Relaxed point defects in AlGa3As4 (P-43m)

Each is one defect in a periodic cell, named by the atoms that it adds and removes. Nearby atoms may have rearranged, and its site needn't be the most stable one. Unless it was free, the lattice is the bulk crystal's, which may come from another functional.

One As vacancy (Al6As23Ga18, charge +3), relaxed in r2SCAN+rVV10:
47
Lattice="-5.6514 -5.6514 5.6514 -5.6514 5.6514 5.6514 -5.6514 0 -11.3027" pbc="T T T"
As -7.091 -1.435 -9.843
As -7.093 1.373 -7.045
Ga -8.187 -2.535 -5.943
Al -11.305 0.025 -5.647
Al -5.616 0.03 -5.626
Ga -8.505 2.808 -5.62
As -7.031 -1.401 -4.2
As -9.888 1.393 -4.237
Ga -11.267 2.809 -2.855
Ga -8.469 0.029 -2.832
Ga -2.83 -0.023 -2.83
Ga -5.618 2.804 -2.807
Ga -11.598 -2.532 -2.545
As -7.043 -4.196 -1.402
As -15.502 -1.431 -1.432
As -9.838 -1.402 -1.396
As -4.236 -1.412 -1.412
As -12.686 1.374 -1.439
As -7.057 1.413 -1.423
As -9.92 4.215 -1.39
Ga -8.479 -2.845 0.042
Al -11.255 0.032 0.029
Al -5.668 -0.018 -0.016
Ga -8.442 2.804 0.02
As -9.87 -4.242 1.431
As -12.674 -1.444 1.369
As -7.063 -1.417 1.408
As -9.845 1.405 1.431
As -4.276 1.41 1.398
As -7.059 4.25 1.41
Ga -5.648 -2.84 2.777
Ga -8.453 -0.022 2.839
Ga -2.869 0.034 2.789
Ga -11.24 2.806 2.814
Ga -5.677 2.813 2.808
Ga -13.841 -0.283 3.095
As -7.086 -4.186 4.219
As -9.888 -1.408 4.237
As -4.289 -1.401 4.214
As -7.06 1.411 4.239
Al -5.94 5.378 5.372
Ga -8.488 2.81 5.626
Ga -8.536 -2.843 5.656
Al -11.291 -0.011 5.653
As -7.104 -1.396 7.019
As -9.896 1.422 7.044
Ga -8.515 0.034 8.447

One As vacancy (Al6As23Ga18, charge -3), loosely relaxed in r2SCAN+rVV10:
47
Lattice="-5.6514 -5.6514 5.6514 -5.6514 5.6514 5.6514 -5.6514 0 -11.3027" pbc="T T T"
As -6.879 -1.239 -9.907
Ga -8.437 -0.022 -8.461
As -7.061 1.414 -7.047
Ga -8.46 2.836 -5.672
Ga -8.82 -3.169 -5.643
Al -5.707 -0.086 -5.64
Al -10.605 -4.971 -4.962
As -7.202 -1.559 -4.319
As -9.887 1.423 -4.243
As -4.225 1.354 -4.229
Ga -11.293 -3.181 -3.183
Ga -8.504 -0.076 -2.859
Ga -5.646 2.798 -2.857
Ga -5.716 -2.843 -2.843
Ga -14.129 -0.025 -2.813
Ga -11.311 2.838 -2.812
Ga -2.731 0.044 -2.734
As -9.975 -1.567 -1.572
As -4.242 -1.411 -1.413
As -12.715 1.418 -1.44
As -7.075 1.377 -1.423
As -9.863 4.22 -1.391
As -15.551 -1.229 -1.22
Ga -8.518 -2.865 -0.088
Al -11.323 -0.091 -0.097
Al -5.636 0.025 0.031
Ga -8.481 2.812 0.018
As -12.7 -1.436 1.422
As -7.105 -1.428 1.37
As -9.925 1.37 1.376
As -7.033 4.252 1.435
As -4.212 1.465 1.452
Ga -14.443 0.03 2.502
Ga -5.699 -2.817 2.84
Ga -8.489 0.013 2.81
Ga -5.585 2.935 2.929
As -12.829 1.326 4.114
As -9.901 -1.415 4.224
As -4.244 -1.402 4.207
As -7.062 1.452 4.236
As -6.895 -4.269 4.406
Ga -8.437 -2.812 5.613
Al -11.327 0.043 5.606
Al -5.654 0.001 5.64
Ga -8.388 2.929 5.708
As -7.08 -1.4 7.059
As -9.884 1.45 7.055

One As vacancy (Al6As23Ga18, charge +1), relaxed in r2SCAN+rVV10:
47
Lattice="-5.6514 -5.6514 5.6514 -5.6514 5.6514 5.6514 -5.6514 0 -11.3027" pbc="T T T"
As -7.055 1.336 -7.033
As -9.88 4.24 -7.017
Ga -8.225 -2.612 -5.883
Ga -8.447 2.817 -5.652
Al -11.29 0.024 -5.642
Al -5.563 -0.02 -5.623
As -7.03 -1.407 -4.2
As -9.885 1.419 -4.237
As -12.676 4.235 -4.228
Ga -8.477 0.028 -2.836
Ga -11.305 2.819 -2.806
Ga -5.67 2.834 -2.821
Ga -2.758 -0.016 -2.747
Ga -11.546 -2.598 -2.575
As -9.88 4.259 -1.467
As -9.833 -1.414 -1.389
As -4.238 -1.43 -1.402
As -12.718 1.34 -1.443
As -7.052 1.4 -1.402
Ga -8.434 -2.905 -0.016
Al -11.301 -0.022 0.034
Al -5.644 -0.022 0.022
Ga -8.459 2.856 -0.029
Al -16.647 0.036 0.31
As -7.058 -1.461 1.411
As -12.751 -1.399 1.416
As -9.874 1.428 1.391
As -4.242 1.421 1.432
As -7.051 4.252 1.412
As -9.845 -4.24 1.47
Ga -14.516 0.093 2.42
Ga -5.678 -2.895 2.835
Ga -8.481 -0.025 2.796
Ga -2.819 -0.022 2.791
Ga -5.662 2.844 2.849
Ga -11.302 2.767 2.86
As -12.875 1.324 4.062
As -9.882 -1.427 4.232
As -4.279 -1.424 4.223
As -7.065 1.393 4.224
As -6.916 -4.308 4.396
Ga -8.472 -2.873 5.627
Al -11.37 -0.001 5.558
Ga -8.452 2.824 5.639
As -7.089 -1.401 7.03
As -9.93 1.41 7.007
Ga -8.562 -0.014 8.447

One As vacancy (Al6As23Ga18, charge -1), relaxed in r2SCAN+rVV10:
47
Lattice="-5.6514 -5.6514 5.6514 -5.6514 5.6514 5.6514 -5.6514 0 -11.3027" pbc="T T T"
As -7.099 -1.379 -9.82
Ga -8.553 -0.135 -8.293
As -7.139 1.414 -7.056
As -9.876 -1.653 -6.808
Al -5.639 0.001 -5.739
Ga -8.512 2.874 -5.65
Al -11.324 -0.065 -5.594
Ga -8.381 -3.266 -5.268
Al -11.359 -5.271 -5.233
As -6.997 -1.448 -4.28
As -9.891 1.407 -4.239
Ga -11.4 -3.3 -3.259
Ga -8.466 -0.074 -2.873
Ga -2.813 0.02 -2.81
Ga -11.263 2.878 -2.822
Ga -14.145 -0.002 -2.743
As -9.917 -1.661 -1.673
As -9.793 4.46 -1.645
As -4.209 -1.386 -1.385
As -12.635 1.402 -1.415
As -7.07 1.398 -1.447
As -15.639 -1.198 -1.181
Al -11.199 -0.139 -0.182
Ga -8.465 -2.839 -0.076
Ga -8.47 2.929 -0.122
Al -5.654 0.039 0.042
As -12.653 -1.398 1.332
As -9.867 1.415 1.286
As -9.879 -4.241 1.383
As -7.064 -1.428 1.409
As -7.057 4.26 1.415
As -4.26 1.413 1.543
Ga -14.037 0.4 2.353
Ga -11.31 -2.824 2.789
Ga -8.47 0.038 2.782
Ga -11.223 2.849 2.81
Ga -5.669 -2.835 2.893
Ga -5.654 2.926 2.944
As -9.918 -1.389 4.212
As -12.669 1.431 4.172
As -7.101 -4.217 4.306
As -7.053 1.403 4.273
Al -11.307 0.024 5.637
Ga -8.55 -2.799 5.674
Ga -8.46 2.838 5.688
As -7.134 -1.437 7.111
As -9.896 1.423 7.095

One As vacancy (Al6As23Ga18, charge -2, atomic moments summing to 0.5 μB), loosely relaxed in r2SCAN+rVV10:
47
Lattice="-5.6514 -5.6514 5.6514 -5.6514 5.6514 5.6514 -5.6514 0 -11.3027" pbc="T T T"
As -6.973 -1.276 -9.882
Ga -8.506 -0.083 -8.375
As -7.123 1.412 -7.031
As -9.873 -1.546 -6.937
Al -5.704 -0.063 -5.676
Al -11.307 -0.042 -5.629
Ga -8.497 2.868 -5.639
Ga -8.665 -3.379 -5.412
Al -11.078 -5.106 -5.243
As -7.136 -1.558 -4.312
As -12.73 -1.452 -4.214
As -9.889 1.41 -4.232
As -4.251 1.387 -4.25
Ga -11.327 -3.314 -3.198
Ga -8.481 -0.097 -2.869
Ga -5.643 -2.812 -2.841
Ga -14.094 -0.015 -2.788
Ga -2.793 0.028 -2.79
Ga -11.279 2.876 -2.823
As -9.943 -1.634 -1.617
As -9.827 4.369 -1.524
As -4.22 -1.398 -1.4
As -12.652 1.409 -1.428
As -7.077 1.387 -1.447
As -15.586 -1.207 -1.223
Ga -8.485 -2.844 -0.062
Al -11.252 -0.121 -0.137
Ga -8.477 2.879 -0.067
Al -5.646 0.039 0.026
As -9.892 1.402 1.33
As -12.702 -1.379 1.39
As -7.079 -1.415 1.393
As -7.046 4.256 1.424
As -4.237 1.436 1.495
Ga -14.213 0.335 2.487
Ga -11.32 -2.818 2.792
Ga -8.478 0.033 2.797
Ga -5.662 -2.804 2.852
Ga -5.624 2.927 2.931
As -9.905 -1.399 4.223
As -12.699 1.405 4.2
As -7.022 -4.224 4.305
As -7.052 1.425 4.259
Ga -8.493 -2.806 5.646
Al -11.288 0.032 5.648
Ga -8.408 2.893 5.698
As -9.858 1.442 7.082

One Ga vacancy (Al6As24Ga17, charge -3), relaxed in r2SCAN+rVV10:
47
Lattice="-5.6514 -5.6514 5.6514 -5.6514 5.6514 5.6514 -5.6514 0 -11.3027" pbc="T T T"
As -7.053 -1.397 -9.895
Ga -8.398 0.04 -8.383
As -6.884 1.546 -7.222
As -9.878 -1.406 -7.044
Al -5.743 0.037 -5.696
Ga -8.397 2.725 -5.721
Ga -8.555 -2.926 -5.587
Al -11.359 -0.053 -5.591
As -4.248 1.411 -4.259
As -7.098 -1.413 -4.242
As -9.881 1.407 -4.249
As -10.068 -4.101 -4.081
As -12.557 -1.551 -4.103
Ga -14.045 -0.06 -2.9
Ga -5.685 -2.819 -2.833
Ga -8.557 -0.059 -2.755
Ga -2.826 0.023 -2.827
Ga -11.302 2.812 -2.826
As -10.046 -1.548 -1.55
As -7.106 -4.237 -1.423
As -15.504 -1.41 -1.41
As -4.246 -1.405 -1.413
As -12.722 1.406 -1.404
As -7.067 1.411 -1.414
As -9.9 4.255 -1.408
Ga -8.552 -2.742 -0.062
Al -11.245 -0.053 -0.061
Al -16.861 0.037 0.045
Al -5.64 0.029 0.021
Ga -8.484 2.839 -0.009
As -12.726 -1.406 1.389
As -7.066 -1.408 1.408
As -9.902 1.419 1.406
As -4.195 1.416 1.422
As -7.054 4.246 1.414
Ga -14.207 0.041 2.728
Ga -11.314 -2.813 2.807
Ga -5.641 -2.814 2.844
Ga -8.477 0.019 2.826
Ga -5.616 2.832 2.833
As -9.888 -1.409 4.244
As -7.049 1.418 4.244
As -7.054 -4.245 4.257
Al -11.312 0.029 5.632
Ga -8.399 -2.744 5.708
Ga -8.468 2.837 5.658
As -9.885 1.412 7.066

One Ga vacancy (Al6As24Ga17, charge -2, atomic moments summing to 0.5 μB), relaxed in r2SCAN+rVV10:
47
Lattice="-5.6514 -5.6514 5.6514 -5.6514 5.6514 5.6514 -5.6514 0 -11.3027" pbc="T T T"
As -7.055 -1.388 -9.888
Ga -8.411 0.019 -8.365
As -6.909 1.537 -7.233
As -9.892 -1.428 -7.037
Al -5.756 0.034 -5.718
Ga -8.396 2.709 -5.726
Ga -8.562 -2.94 -5.582
Al -11.319 -0.025 -5.611
As -7.095 -1.425 -4.26
As -9.88 1.427 -4.253
As -4.256 1.39 -4.274
As -10.043 -4.108 -4.063
As -12.603 -1.447 -4.115
Ga -5.692 -2.817 -2.829
Ga -14.093 -0.018 -2.847
Ga -8.505 -0.016 -2.821
Ga -2.826 0.02 -2.825
Ga -11.302 2.825 -2.826
As -9.983 -1.438 -1.524
As -15.507 -1.417 -1.395
As -4.241 -1.414 -1.414
As -12.729 1.429 -1.404
As -7.053 1.42 -1.421
As -9.897 4.264 -1.416
Ga -8.545 -2.81 -0.081
Al -11.299 -0.022 -0.04
Al -5.644 0.015 0.012
Ga -8.491 2.833 -0.017
Al -16.852 0.038 0.068
As -12.716 -1.432 1.385
As -7.09 -1.418 1.388
As -9.904 1.417 1.412
As -4.203 1.387 1.435
As -7.062 4.24 1.413
Ga -14.194 0.018 2.711
Ga -11.284 -2.814 2.806
Ga -5.666 -2.816 2.845
Ga -8.476 0.012 2.825
Ga -5.61 2.838 2.826
As -12.747 1.382 4.213
As -7.046 1.421 4.235
As -7.047 -4.258 4.275
As -9.863 -1.418 4.263
Al -11.307 0.014 5.64
Ga -8.399 -2.797 5.736
Ga -8.461 2.832 5.665
As -9.901 1.422 7.07

One Al vacancy (Al5As24Ga18, charge -3), relaxed in r2SCAN+rVV10:
47
Lattice="-5.6514 -5.6514 5.6514 -5.6514 5.6514 5.6514 -5.6514 0 -11.3027" pbc="T T T"
Ga -8.404 -0.103 -8.546
As -9.88 -1.421 -7.068
As -7.072 1.414 -7.09
Ga -8.549 2.865 -5.751
Al -11.301 -0.012 -5.651
Al -5.66 0.009 -5.671
Ga -8.553 -2.892 -5.584
As -10.044 -4.394 -4.389
As -12.538 4.387 -4.41
As -7.067 -1.416 -4.245
As -9.895 1.426 -4.238
Ga -11.237 -2.891 -2.901
Ga -11.399 2.871 -2.886
Ga -5.641 -2.801 -2.807
Ga -8.482 0.011 -2.836
Ga -2.751 0.073 -2.767
As -9.901 -1.408 -1.423
As -4.203 -1.41 -1.398
As -12.741 1.413 -1.421
As -7.053 1.417 -1.411
As -9.897 4.24 -1.436
Ga -8.476 -2.807 -0.002
Al -11.329 0.007 -0.012
Al -5.621 0.009 0.014
Ga -8.476 2.851 -0.005
As -9.883 -4.241 1.415
As -12.748 -1.413 1.396
As -7.046 -1.413 1.42
As -9.894 1.418 1.407
As -4.204 1.416 1.42
As -7.053 4.234 1.428
Ga -11.307 -2.801 2.803
Ga -8.466 0.008 2.829
Ga -14.194 0.078 2.759
Ga -5.701 -2.894 2.892
Ga -5.555 2.868 2.881
As -9.878 -1.417 4.241
As -12.715 1.412 4.235
As -7.055 1.422 4.236
As -6.898 -4.397 4.381
As -4.412 4.387 4.402
Ga -8.391 -2.897 5.576
Al -11.29 0.005 5.666
Ga -8.401 2.866 5.741
As -7.068 -1.425 7.066
As -9.873 1.41 7.078
Ga -8.543 -0.102 8.539

One Al vacancy (Al5As24Ga18, charge -2, atomic moments summing to 0.6 μB), loosely relaxed in r2SCAN+rVV10:
47
Lattice="-5.6514 -5.6514 5.6514 -5.6514 5.6514 5.6514 -5.6514 0 -11.3027" pbc="T T T"
Ga -8.397 -0.11 -8.554
As -7.075 1.392 -7.079
As -10.05 4.393 -6.873
Ga -8.542 2.848 -5.751
Ga -8.514 -2.858 -5.66
Al -5.644 0.004 -5.655
As -10.011 -4.306 -4.384
As -7.071 -1.421 -4.244
As -9.892 1.425 -4.24
Ga -11.305 -2.875 -2.88
Ga -11.393 2.869 -2.902
Ga -5.642 -2.809 -2.814
Ga -8.481 0.01 -2.836
Ga -2.74 0.028 -2.733
As -9.896 -1.424 -1.434
As -4.213 -1.426 -1.384
As -12.734 1.404 -1.445
As -7.051 1.413 -1.405
As -9.908 4.228 -1.437
Ga -8.474 -2.816 -0.003
Al -11.324 0.004 -0.024
Al -5.619 0.011 0.022
Ga -8.473 2.846 -0.002
As -9.858 -4.249 1.439
As -12.73 -1.434 1.377
As -7.049 -1.419 1.421
As -9.895 1.413 1.401
As -4.204 1.417 1.438
As -7.045 4.233 1.44
Ga -14.197 0.005 2.737
Ga -11.302 -2.812 2.81
Ga -8.465 0.008 2.826
Ga -5.667 -2.876 2.877
Ga -5.558 2.871 2.898
As -9.883 -1.413 4.237
As -4.232 -1.4 4.224
As -12.744 1.404 4.204
As -7.059 1.428 4.238
As -6.908 -4.318 4.399
Ga -8.426 -2.863 5.621
Al -11.308 0.004 5.653
Al -5.652 0.001 5.651
Ga -8.406 2.853 5.747
As -6.89 4.39 6.877
As -7.078 -1.403 7.067
As -9.883 1.398 7.073
Ga -8.555 -0.106 8.543

One interstitial As atom (Al6As25Ga18, charge +1), relaxed in r2SCAN+rVV10:
49
Lattice="-5.6514 -5.6514 5.6514 -5.6514 5.6514 5.6514 -5.6514 0 -11.3027" pbc="T T T"
As -6.943 1.265 -7.193
Ga -8.481 -2.782 -5.652
Al -5.573 -0.061 -5.668
Ga -8.544 1.902 -5.595
As -9.119 4.085 -5.091
As -9.915 -4.114 -4.199
As -7.029 -1.413 -4.248
As -4.242 1.411 -4.243
As -10.084 1.003 -4.023
Ga -11.21 2.904 -2.904
Ga -5.601 -2.77 -2.818
Ga -11.335 -2.686 -2.816
Ga -2.795 0.049 -2.83
Ga -8.406 -0.143 -2.701
As -12.673 1.544 -1.453
As -4.205 -1.34 -1.435
As -7.057 1.448 -1.44
As -9.784 4.265 -1.45
As -7.019 -4.08 -1.323
As -9.901 -1.425 -1.307
Al -11.211 0.192 -0.067
Al -5.647 0.036 -0.028
Ga -8.399 2.884 0.001
Ga -8.481 -2.784 0.102
As -7.053 -1.341 1.412
As -4.238 1.415 1.4
As -9.821 1.515 1.418
As -7.006 4.296 1.42
As -12.574 -1.064 1.488
Ga -2.804 -0.063 2.718
Ga -11.325 -2.808 2.768
Ga -5.644 -2.776 2.781
Ga -8.451 0.058 2.811
Ga -5.619 2.829 2.819
Ga -14.089 0.232 2.942
As -7.112 -4.107 4.201
As -4.215 -1.401 4.192
As -9.934 -1.346 4.175
As -7.037 1.445 4.242
Al -5.69 -5.46 5.613
Ga -8.587 -2.796 5.601
Al -5.741 -0.121 5.59
Al -11.284 0.063 5.637
Ga -8.456 2.89 5.586
As -7.171 -1.429 7.029
As -9.874 1.516 6.987
As -6.996 4.263 6.957
Ga -8.369 0.206 8.347
As -9.968 -1.057 9.651

One interstitial As atom (Al6As25Ga18, charge +3), loosely relaxed in r2SCAN+rVV10:
49
Lattice="-5.6514 -5.6514 5.6514 -5.6514 5.6514 5.6514 -5.6514 0 -11.3027" pbc="T T T"
Ga -8.553 -0.192 -8.377
As -7.021 1.397 -7.07
As -9.917 -1.528 -6.979
Al -11.234 0.006 -5.654
Al -5.537 -0.043 -5.674
Ga -8.374 -2.835 -5.64
Ga -8.449 2.835 -5.642
As -6.993 -1.399 -4.25
As -9.808 -4.253 -4.216
As -12.678 -1.416 -4.217
As -9.828 1.393 -4.235
As -12.667 4.207 -4.234
As -12.686 -4.08 -4.145
Ga -2.822 -0.06 -2.845
Ga -14.121 0.017 -2.788
Ga -8.348 0.044 -2.839
Ga -11.22 2.809 -2.813
Ga -11.02 -2.681 -2.645
As -15.474 -1.456 -1.438
As -4.191 -1.449 -1.422
As -12.658 1.4 -1.43
As -6.965 1.437 -1.402
As -9.814 4.19 -1.412
As -9.697 -1.279 -1.292
Al -16.856 -0.074 -0.059
Ga -8.376 -2.843 0.032
Al -11.255 0.048 0.035
Al -5.583 -0.04 -0.045
Ga -8.4 2.813 0.002
As -9.828 -4.239 1.397
As -12.67 -1.41 1.382
As -6.985 -1.399 1.427
As -9.823 1.445 1.409
As -4.186 1.407 1.416
As -7.001 4.241 1.405
Ga -5.608 -2.85 2.798
Ga -11.265 -2.839 2.776
Ga -8.402 0.042 2.784
Ga -11.245 2.822 2.81
Ga -5.625 2.837 2.833
Ga -14.058 -0.062 2.875
As -9.935 -1.3 4.117
As -7.033 -4.264 4.212
As -12.674 1.431 4.211
As -7.003 1.399 4.248
Ga -8.588 -2.715 5.446
Al -11.286 0.036 5.647
Ga -8.441 2.808 5.623
As -9.831 1.4 7.056

One interstitial As atom (Al6As25Ga18, charge -1), loosely relaxed in r2SCAN+rVV10:
49
Lattice="-5.6514 -5.6514 5.6514 -5.6514 5.6514 5.6514 -5.6514 0 -11.3027" pbc="T T T"
As -7.098 1.38 -7.187
Ga -8.478 -2.78 -5.675
Ga -8.504 2.782 -5.72
Al -5.673 0.101 -5.628
As -7.07 -1.352 -4.262
As -10.003 -4.014 -4.183
As -4.131 1.339 -4.156
As -9.891 1.465 -4.25
Ga -8.484 0.028 -2.865
Ga -11.309 2.931 -2.9
Ga -5.688 -2.762 -2.827
Ga -11.401 -2.65 -2.788
Ga -2.714 -0.055 -2.793
Ga -5.54 2.683 -2.584
As -12.676 1.529 -1.493
As -4.242 -1.383 -1.419
As -9.908 -1.284 -1.42
As -9.95 4.293 -1.375
As -7.067 -4.105 -1.31
As -7.126 1.381 -1.338
Al -11.429 0.023 0.042
Al -5.673 -0.009 0.022
Al -16.835 0.053 -0.004
Ga -8.569 2.829 0.007
Ga -8.557 -2.733 0.058
As -11.936 -2.292 0.966
As -13.667 -0.505 0.953
As -9.979 1.421 1.442
As -4.224 1.406 1.367
As -7.065 4.196 1.366
As -7.096 -1.369 1.454
Ga -2.79 -0.036 2.71
Ga -5.638 2.826 2.744
Ga -5.671 -2.772 2.837
Ga -8.514 0.041 2.829
Ga -14.286 0.267 3.059
As -4.223 -1.355 4.199
As -7.058 1.444 4.186
As -7.015 -4.223 4.252
As -9.872 -1.364 4.303
Al -5.636 0.058 5.617
Ga -8.474 2.833 5.596
Ga -8.444 -2.803 5.661
Al -11.325 0.042 5.679
As -7.033 4.269 6.933
As -7.102 -1.297 7.033
As -9.915 1.487 7.054
Ga -8.492 0.099 8.458
As -9.902 -1.41 9.781

One interstitial As atom (Al6As25Ga18, charge -3), loosely relaxed in r2SCAN+rVV10:
49
Lattice="-5.6514 -5.6514 5.6514 -5.6514 5.6514 5.6514 -5.6514 0 -11.3027" pbc="T T T"
Ga -8.528 -0.018 -8.421
As -7.069 1.392 -7.053
As -9.81 -1.523 -6.987
Al -11.241 -0.09 -5.598
Ga -8.497 2.814 -5.643
Ga -8.198 -2.928 -5.543
Al -5.771 -0.058 -5.535
As -9.886 -4.274 -4.302
As -4.267 1.4 -4.251
As -10 1.492 -4.218
As -7.384 -1.028 -3.996
Ga -11.275 -2.896 -2.865
Ga -2.895 0.006 -2.806
Ga -11.446 2.82 -2.814
Ga -5.993 -2.578 -2.668
Ga -8.666 0.303 -2.565
As -12.853 1.203 -1.685
As -7.178 -4.253 -1.371
As -9.987 -1.436 -1.399
As -4.303 -1.402 -1.374
As -6.978 1.588 -1.367
As -9.992 4.242 -1.376
Ga -8.516 -2.808 0.046
Al -11.436 -0.002 -0.047
Ga -8.461 2.908 0.036
Al -5.75 0.018 0.051
As -11.397 2.232 0.819
As -9.163 0.803 0.951
As -12.765 -1.405 1.421
As -1.476 -1.38 1.403
As -6.993 -1.52 1.499
As -4.287 1.384 1.45
As -7.094 4.266 1.476
Ga -11.289 -2.804 2.758
Ga -14.229 -0.027 2.832
Ga -5.702 2.784 2.844
Ga -5.56 -2.923 2.876
Ga -8.377 -0.057 2.972
As -7.083 -4.283 4.225
As -4.265 4.21 4.204
As -9.912 -1.439 4.256
As -7.025 1.385 4.341
Ga -8.524 -2.928 5.623
Al -11.387 -0.017 5.614
Al -5.663 5.625 5.639
Ga -8.519 2.81 5.657
As -7.067 -1.555 6.989
As -9.941 1.349 6.984
Ga -8.557 -0.144 8.27

One interstitial As atom (Al6As25Ga18, charge +2, atomic moments summing to 0.6 μB), relaxed in r2SCAN+rVV10:
49
Lattice="-5.6514 -5.6514 5.6514 -5.6514 5.6514 5.6514 -5.6514 0 -11.3027" pbc="T T T"
As -6.889 1.256 -7.245
Ga -8.474 -2.76 -5.661
Al -5.556 -0.05 -5.654
Ga -8.441 1.983 -5.68
As -9.254 4.103 -4.942
As -7.023 -1.401 -4.254
As -9.883 -4.139 -4.231
As -10.029 1.136 -4.074
Ga -11.288 -2.691 -2.853
Ga -5.596 -2.764 -2.823
Ga -2.803 0.046 -2.838
Ga -5.64 2.804 -2.839
Ga -11.286 2.92 -2.839
Ga -8.382 -0.092 -2.735
As -9.89 -1.397 -1.36
As -4.203 -1.344 -1.429
As -7.048 1.444 -1.417
As -12.697 1.514 -1.431
As -9.792 4.256 -1.441
As -7.002 -4.088 -1.335
Al -11.238 0.148 -0.063
Al -5.625 0.041 -0.019
Ga -8.419 2.864 0.007
Ga -8.465 -2.764 0.063
As -9.876 -4.219 1.391
As -7.045 -1.334 1.402
As -9.85 1.487 1.412
As -4.228 1.451 1.401
As -7.026 4.292 1.415
As -12.594 -1.172 1.48
Ga -2.833 -0.047 2.715
Ga -5.648 -2.768 2.778
Ga -8.465 0.043 2.797
Ga -5.673 2.808 2.808
Ga -14.072 0.208 2.949
As -7.117 -4.104 4.183
As -4.219 -1.391 4.194
As -9.925 -1.346 4.181
As -7.069 1.438 4.234
Al -5.734 -5.458 5.609
Ga -8.549 -2.767 5.608
Al -5.719 -0.069 5.573
Al -11.287 0.048 5.643
Ga -8.477 2.865 5.6
As -7.121 -1.399 7.039
As -9.885 1.485 7.021
As -7.029 4.259 6.968
Ga -8.386 0.162 8.387
As -9.963 -1.148 9.71

One interstitial Ga atom (Al6As24Ga19, charge +3), relaxed in r2SCAN+rVV10:
49
Lattice="-5.6514 -5.6514 5.6514 -5.6514 5.6514 5.6514 -5.6514 0 -11.3027" pbc="T T T"
As -7.042 1.38 -7.076
Al -11.291 0.017 -5.658
Ga -8.458 -2.682 -5.641
Al -5.633 0.019 -5.623
Ga -8.46 2.722 -5.642
As -9.91 -4.2 -4.2
As -7.015 -1.391 -4.204
As -9.885 1.383 -4.207
Ga -11.199 2.937 -2.909
Ga -8.433 0.008 -2.812
Ga -2.829 0.004 -2.806
Ga -11.385 -2.708 -2.713
Ga -5.522 2.74 -2.71
As -7.02 -4.2 -1.385
As -9.824 -1.413 -1.406
As -4.229 -1.396 -1.405
As -12.669 1.435 -1.423
As -7.057 1.421 -1.393
As -9.881 4.234 -1.362
Ga -8.437 -2.817 0.031
Ga -14.127 0.028 0.023
Al -11.16 0.022 0.015
Al -5.635 0.002 0.008
Al -0.112 0.024 0.011
Ga -8.444 2.829 0.021
As -9.859 -4.229 1.406
As -12.668 -1.417 1.43
As -7.042 -1.395 1.419
As -1.448 -1.415 1.431
As -9.842 1.444 1.45
As -4.219 1.426 1.41
As -7.067 4.278 1.418
Ga -5.759 2.737 2.732
Ga -5.659 -2.809 2.828
Ga -8.444 -0.001 2.825
Ga -2.846 0.011 2.827
Ga -11.267 2.836 2.843
Ga -14.101 0.018 2.964
As -7.079 -4.207 4.224
As -4.254 -1.392 4.226
As -4.248 4.237 4.238
As -9.861 -1.371 4.256
As -7.069 1.42 4.269
Ga -8.481 -2.819 5.646
Ga -8.491 2.838 5.641
Al -11.288 0.008 5.664
As -7.045 -1.417 7.034
As -9.905 1.454 7.06
Ga -8.472 0.019 8.358

One interstitial Ga atom (Al6As24Ga19, charge +1), relaxed in r2SCAN+rVV10:
49
Lattice="-5.6514 -5.6514 5.6514 -5.6514 5.6514 5.6514 -5.6514 0 -11.3027" pbc="T T T"
As -7.077 1.389 -7.09
Ga -8.6 -2.737 -5.817
Al -5.676 0 -5.657
Ga -8.503 2.782 -5.686
As -9.926 -4.26 -4.261
As -9.907 1.387 -4.26
As -4.239 1.385 -4.259
As -7.093 -1.404 -4.244
Ga -11.339 -2.844 -2.85
Ga -11.337 2.782 -2.872
Ga -8.511 0.001 -2.825
Ga -2.796 0.017 -2.846
Ga -5.647 2.776 -2.835
Ga -5.528 -2.741 -2.732
As -9.886 -1.471 -1.459
As -12.748 1.378 -1.485
As -4.169 -1.333 -1.352
As -7.077 1.391 -1.428
As -9.988 4.111 -1.337
Al -11.27 -0.068 -0.064
Ga -8.496 -2.85 -0.015
Al -5.666 0.02 0.01
Ga -8.453 2.786 0.019
As -12.734 -1.488 1.401
As -7.077 -1.429 1.372
Ga -12.783 1.433 1.443
As -9.855 1.378 1.423
As -4.247 1.438 1.387
As -7.066 4.237 1.398
Ga -5.669 -2.836 2.769
Ga -8.465 -0.053 2.834
Ga -2.831 0.022 2.765
Ga -5.664 2.821 2.807
Ga -14.264 -0.173 2.923
As -4.327 -1.329 4.129
As -7.046 -4.229 4.216
As -9.899 -1.445 4.215
As -12.733 1.38 4.243
As -7.087 1.418 4.21
As -4.251 4.21 4.217
Ga -8.48 -2.836 5.617
Al -11.288 -0.033 5.632
Al -5.697 0.015 5.632
Al -5.663 5.621 5.605
Ga -8.462 2.819 5.65
As -7.075 -1.43 7.032
As -9.896 1.407 7.03
As -7.065 4.239 7.049
Ga -8.518 -0.048 8.43

One interstitial Al atom (Al7As24Ga18, charge +3), relaxed in r2SCAN+rVV10:
49
Lattice="-5.6514 -5.6514 5.6514 -5.6514 5.6514 5.6514 -5.6514 0 -11.3027" pbc="T T T"
As -7.042 1.385 -7.075
Al -11.291 0.018 -5.656
Ga -8.455 -2.684 -5.642
Al -5.632 0.02 -5.624
Ga -8.462 2.725 -5.642
As -9.896 -4.212 -4.215
As -7.016 -1.391 -4.205
As -9.885 1.388 -4.207
Ga -11.208 2.928 -2.899
Ga -8.434 0.01 -2.814
Ga -2.828 0.005 -2.807
Ga -11.375 -2.722 -2.728
Ga -5.529 2.747 -2.718
As -7.024 -4.2 -1.386
As -9.827 -1.416 -1.411
As -4.231 -1.394 -1.404
As -12.678 1.428 -1.414
As -7.058 1.424 -1.396
As -9.88 4.236 -1.365
Ga -8.439 -2.815 0.032
Al -14.121 0.016 0.02
Al -11.156 0.021 0.014
Al -5.637 0.006 0.009
Al -0.117 0.021 0.01
Ga -8.441 2.833 0.023
As -9.86 -4.228 1.407
As -12.672 -1.41 1.425
As -7.042 -1.394 1.421
As -1.45 -1.417 1.434
As -9.842 1.446 1.447
As -4.218 1.427 1.413
As -7.061 4.278 1.421
Ga -5.751 2.741 2.742
Ga -5.658 -2.81 2.829
Ga -8.445 0.001 2.826
Ga -2.845 0.013 2.83
Ga -11.268 2.836 2.842
Ga -14.099 0.018 2.961
As -7.079 -4.206 4.225
As -4.252 -1.392 4.229
As -4.248 4.244 4.244
As -9.864 -1.372 4.253
As -7.069 1.42 4.269
Ga -8.484 -2.818 5.647
Ga -8.491 2.837 5.641
Al -11.289 0.008 5.662
As -7.046 -1.416 7.037
As -9.904 1.451 7.061
Ga -8.475 0.018 8.362
